Relaxed surfaces of VGaPd6 (P4/mmm)

Miller indices refer to the conventional cell with roughly a = 3.9 Å, c = 7.7 Å. A slab's termination, or an adsorbate's site, needn't be the most stable one. Unless it was free, the lattice is the bulk crystal's, which may come from another functional.

A (001) slab (4 Ga, 24 Pd and 4 V atoms), relaxed in r2SCAN with the first 16 atoms held:
32
Lattice="5.4836 0 0 0 5.4836 0 0 0 28.1211" pbc="T T F"
Pd 1.371 1.371 11.12
Pd 4.113 1.371 11.12
Pd 1.371 4.113 11.12
Pd 4.113 4.113 11.12
Ga 0 0 13.08
Pd 2.742 0 13.08
Pd 0 2.742 13.08
Ga 2.742 2.742 13.08
Pd 1.371 1.371 15.041
Pd 4.113 1.371 15.041
Pd 1.371 4.113 15.041
Pd 4.113 4.113 15.041
V 0 0 16.961
Pd 2.742 0 16.961
Pd 0 2.742 16.961
V 2.742 2.742 16.961
Pd 1.371 1.371 7.327
Pd 4.113 1.371 7.327
Pd 1.371 4.113 7.327
Pd 4.113 4.113 7.327
V 0 0 9.145
V 2.742 2.742 9.145
Pd 2.742 0 9.208
Pd 0 2.742 9.208
Pd 1.371 1.371 18.907
Pd 4.113 1.371 18.907
Pd 1.371 4.113 18.907
Pd 4.113 4.113 18.907
Ga 0 0 20.669
Ga 2.742 2.742 20.669
Pd 2.742 0 20.902
Pd 0 2.742 20.902

A (112) slab (10 Ga, 60 Pd and 10 V atoms), relaxed in r2SCAN:
80
Lattice="5.4836 0 0 0 19.0052 0 0 0 23.5403" pbc="T T F"
Pd 1.359 2.366 7.322
Pd 4.125 2.366 7.322
Pd 0 4.725 7.322
Pd 1.389 7.133 7.28
Pd 4.095 7.133 7.28
Pd 2.742 9.47 7.281
Pd 1.359 11.869 7.322
Pd 4.125 11.869 7.322
Pd 0 14.228 7.322
Pd 1.389 16.635 7.28
Pd 4.095 16.635 7.28
Pd 2.742 18.972 7.281
Ga 2.742 4.742 7.414
V 0 9.478 7.415
Ga 2.742 14.245 7.414
V 0 18.981 7.415
V 2.742 7.927 9.419
V 2.742 17.429 9.419
Pd 1.383 0.762 9.544
Pd 4.101 0.762 9.544
Ga 0 3.14 9.498
Pd 0 7.896 9.539
Pd 1.383 10.265 9.544
Pd 4.101 10.265 9.544
Ga 0 12.643 9.498
Pd 0 17.399 9.539
Pd 2.742 3.153 9.563
Pd 1.367 5.559 9.553
Pd 4.117 5.559 9.553
Pd 2.742 12.656 9.563
Pd 1.367 15.062 9.553
Pd 4.117 15.062 9.553
Pd 0 1.587 11.77
Ga 2.742 1.587 11.77
Pd 1.366 3.994 11.783
Pd 4.118 3.994 11.783
V 0 6.338 11.77
Pd 2.742 6.338 11.77
Pd 1.366 8.682 11.758
Pd 4.118 8.682 11.758
Pd 0 11.09 11.77
Ga 2.742 11.09 11.77
Pd 1.366 13.497 11.783
Pd 4.118 13.497 11.783
V 0 15.841 11.77
Pd 2.742 15.841 11.77
Pd 1.366 18.185 11.758
Pd 4.118 18.185 11.758
Ga 0 0.034 14.043
Pd 2.742 0.021 13.977
Pd 1.383 2.412 13.997
Pd 4.101 2.412 13.997
Pd 0 4.78 14.001
Pd 1.367 7.117 13.988
Pd 4.117 7.117 13.988
Ga 0 9.536 14.043
Pd 2.742 9.523 13.977
Pd 1.383 11.914 13.997
Pd 4.101 11.914 13.997
Pd 0 14.283 14.001
Pd 1.367 16.62 13.988
Pd 4.117 16.62 13.988
V 2.742 4.75 14.121
V 2.742 14.252 14.121
V 0 3.198 16.125
Ga 2.742 7.934 16.126
V 0 12.701 16.125
Ga 2.742 17.437 16.126
Pd 1.359 0.808 16.219
Pd 4.125 0.808 16.219
Pd 0 7.951 16.218
Pd 1.359 10.31 16.219
Pd 4.125 10.31 16.219
Pd 0 17.454 16.218
Pd 2.742 3.207 16.259
Pd 1.389 5.544 16.26
Pd 4.095 5.544 16.26
Pd 2.742 12.709 16.259
Pd 1.389 15.046 16.26
Pd 4.095 15.046 16.26

A (113) slab (12 Ga, 72 Pd and 12 V atoms), relaxed in r2SCAN:
96
Lattice="5.4836 0 0 0 22.6174 0 0 0 25.8496" pbc="T T F"
Pd 0 0.48 7.516
Ga 2.742 0.885 7.505
Pd 1.37 3.02 7.745
Pd 4.114 3.02 7.745
Pd 1.37 14.471 7.868
Pd 4.113 14.471 7.868
Pd 0 16.761 8.125
Pd 2.742 5.285 8.26
V 0 5.352 8.375
V 2.742 16.61 8.366
Pd 1.357 7.613 8.652
Pd 4.126 7.613 8.652
Pd 1.393 19.038 8.79
Pd 4.091 19.038 8.79
Pd 2.742 21.444 8.899
Ga 0 21.214 9.168
Pd 0 9.869 9.309
Ga 2.742 10.017 9.26
Pd 1.39 12.242 9.531
Pd 4.093 12.242 9.531
Pd 1.369 1.105 9.764
Pd 4.115 1.105 9.764
V 2.742 3.374 10.016
V 0 14.656 10.036
Pd 0 3.416 10.078
Pd 2.742 14.519 10.22
Pd 1.356 16.874 10.498
Pd 4.127 16.874 10.498
Pd 1.384 5.719 10.664
Pd 4.099 5.719 10.664
Pd 2.742 8.128 10.947
Ga 0 7.942 11.004
Ga 2.742 19.324 11.007
Pd 0 19.168 11.161
Pd 1.38 21.563 11.398
Pd 4.104 21.563 11.398
Pd 1.37 10.45 11.644
Pd 4.113 10.45 11.644
Pd 0 12.798 11.828
V 2.742 12.635 11.901
V 0 1.346 12.038
Pd 2.742 1.243 12.11
Pd 1.373 3.572 12.386
Pd 4.11 3.572 12.386
Pd 1.381 15.042 12.55
Pd 4.103 15.042 12.55
Pd 2.742 17.444 12.785
Ga 2.742 6.011 12.916
Ga 0 17.287 12.934
Pd 0 5.854 13.065
Pd 1.361 8.257 13.3
Pd 4.123 8.257 13.3
Pd 1.369 19.726 13.464
Pd 4.115 19.726 13.464
Pd 0 22.055 13.74
V 2.742 21.952 13.812
V 0 10.663 13.949
Pd 2.742 10.5 14.021
Pd 1.371 12.849 14.205
Pd 4.112 12.849 14.205
Pd 1.362 1.735 14.452
Pd 4.122 1.735 14.452
Pd 2.742 4.13 14.689
Ga 0 3.974 14.843
Ga 2.742 15.356 14.846
Pd 0 15.17 14.903
Pd 1.357 17.579 15.185
Pd 4.126 17.579 15.185
Pd 1.386 6.424 15.351
Pd 4.098 6.424 15.351
Pd 0 8.778 15.63
V 2.742 8.643 15.814
V 0 19.924 15.834
Pd 2.742 19.882 15.772
Pd 1.373 22.193 16.086
Pd 4.11 22.193 16.086
Pd 1.351 11.056 16.319
Pd 4.132 11.056 16.319
Pd 2.742 13.429 16.541
Ga 0 13.281 16.59
Ga 2.742 2.084 16.682
Pd 0 1.854 16.952
Pd 1.349 4.26 17.06
Pd 4.135 4.26 17.06
Pd 1.384 15.685 17.198
Pd 4.099 15.685 17.198
V 0 6.688 17.484
V 2.742 17.946 17.475
Pd 0 18.013 17.589
Pd 2.742 6.537 17.725
Pd 1.371 8.827 17.982
Pd 4.112 8.827 17.982
Pd 1.372 20.278 18.105
Pd 4.112 20.278 18.105
Pd 2.742 0.201 18.334
Ga 0 22.413 18.345

A (111) slab (8 Ga, 48 Pd and 8 V atoms), relaxed in r2SCAN:
64
Lattice="5.4836 0 0 0 16.4617 0 0 0 24.9008" pbc="T T F"
Pd 2.742 3.608 7.388
Ga 0 3.539 7.539
Pd 1.381 1.329 7.972
Pd 4.103 1.329 7.972
Pd 1.333 9.548 8.023
Pd 4.151 9.548 8.023
Pd 0 15.503 8.531
Pd 2.742 7.302 8.623
V 0 7.376 8.729
V 2.742 15.527 8.706
Pd 1.353 5.083 9.154
Pd 4.131 5.083 9.154
Pd 1.361 13.294 9.206
Pd 4.123 13.294 9.206
Ga 2.742 2.706 9.819
Ga 0 11.004 9.779
Pd 2.742 11 9.845
Pd 0 2.711 9.957
Pd 1.358 0.37 10.527
Pd 4.126 0.37 10.527
Pd 1.382 8.721 10.584
Pd 4.102 8.721 10.584
V 0 14.595 11.039
V 2.742 6.428 11.125
Pd 0 6.404 11.162
Pd 2.742 14.579 11.251
Pd 1.378 4.178 11.792
Pd 4.106 4.178 11.792
Pd 1.359 12.317 11.781
Pd 4.125 12.317 11.781
Pd 2.742 1.857 12.348
Ga 2.742 10.096 12.442
Ga 0 1.799 12.459
Pd 0 10.037 12.553
Pd 1.364 7.716 13.109
Pd 4.12 7.716 13.109
Pd 1.383 16.04 13.12
Pd 4.101 16.04 13.12
Pd 0 13.777 13.65
Pd 2.742 5.491 13.739
V 0 5.467 13.776
V 2.742 13.761 13.863
Pd 1.361 3.174 14.317
Pd 4.123 3.174 14.317
Pd 1.384 11.526 14.374
Pd 4.1 11.526 14.374
Pd 2.742 9.184 14.944
Pd 0 0.896 15.056
Ga 2.742 0.891 15.122
Ga 0 9.188 15.082
Pd 1.389 6.812 15.747
Pd 4.095 6.812 15.747
Pd 1.381 15.063 15.695
Pd 4.103 15.063 15.695
V 2.742 4.52 16.171
V 0 12.83 16.195
Pd 0 4.592 16.277
Pd 2.742 12.855 16.37
Pd 1.409 2.347 16.878
Pd 4.075 2.347 16.878
Pd 1.361 10.567 16.929
Pd 4.123 10.567 16.929
Ga 2.742 8.357 17.363
Pd 0 8.288 17.513

A (001) slab (8 Ga, 48 Pd and 8 V atoms), relaxed in r2SCAN:
64
Lattice="5.4836 0 0 0 10.9672 0 0 0 30.0815" pbc="T T F"
Pd 0 8.483 7.292
Pd 2.742 10.709 7.292
Ga 2.742 8.246 7.529
Ga 0 10.947 7.529
Pd 1.368 1.385 9.131
Pd 4.116 1.385 9.131
Pd 1.374 6.84 9.131
Pd 4.11 6.84 9.131
Pd 1.371 4.113 9.334
Pd 4.113 4.113 9.334
Pd 1.371 9.596 9.391
Pd 4.113 9.596 9.391
Pd 0 2.615 11.139
V 2.742 2.781 11.115
V 0 5.444 11.115
Pd 2.742 5.61 11.139
V 0 0.052 11.183
Pd 2.742 0.155 11.161
Pd 0 8.07 11.161
V 2.742 8.174 11.183
Pd 1.371 4.113 12.962
Pd 4.113 4.113 12.962
Pd 1.371 9.596 12.955
Pd 4.113 9.596 12.955
Pd 1.369 1.376 13.192
Pd 4.114 1.376 13.192
Pd 1.373 6.85 13.192
Pd 4.111 6.85 13.192
Ga 0 0.034 15.041
Ga 2.742 2.716 15.041
Pd 0 2.93 15.041
Pd 2.742 5.295 15.041
Ga 0 5.509 15.041
Ga 2.742 8.192 15.041
Pd 0 8.414 15.041
Pd 2.742 10.779 15.041
Pd 1.369 1.376 16.889
Pd 4.114 1.376 16.889
Pd 1.373 6.85 16.889
Pd 4.111 6.85 16.889
Pd 1.371 4.113 17.12
Pd 4.113 4.113 17.12
Pd 1.371 9.596 17.127
Pd 4.113 9.596 17.127
V 0 0.052 18.898
Pd 2.742 0.155 18.921
Pd 0 2.615 18.943
Pd 2.742 5.61 18.943
Pd 0 8.07 18.921
V 2.742 8.174 18.898
V 2.742 2.781 18.966
V 0 5.444 18.966
Pd 1.371 4.113 20.747
Pd 4.113 4.113 20.747
Pd 1.371 9.596 20.69
Pd 4.113 9.596 20.69
Pd 1.368 1.386 20.951
Pd 4.116 1.386 20.951
Pd 1.374 6.84 20.951
Pd 4.11 6.84 20.951
Ga 2.742 8.246 22.553
Ga 0 10.947 22.553
Pd 0 8.483 22.79
Pd 2.742 10.709 22.79
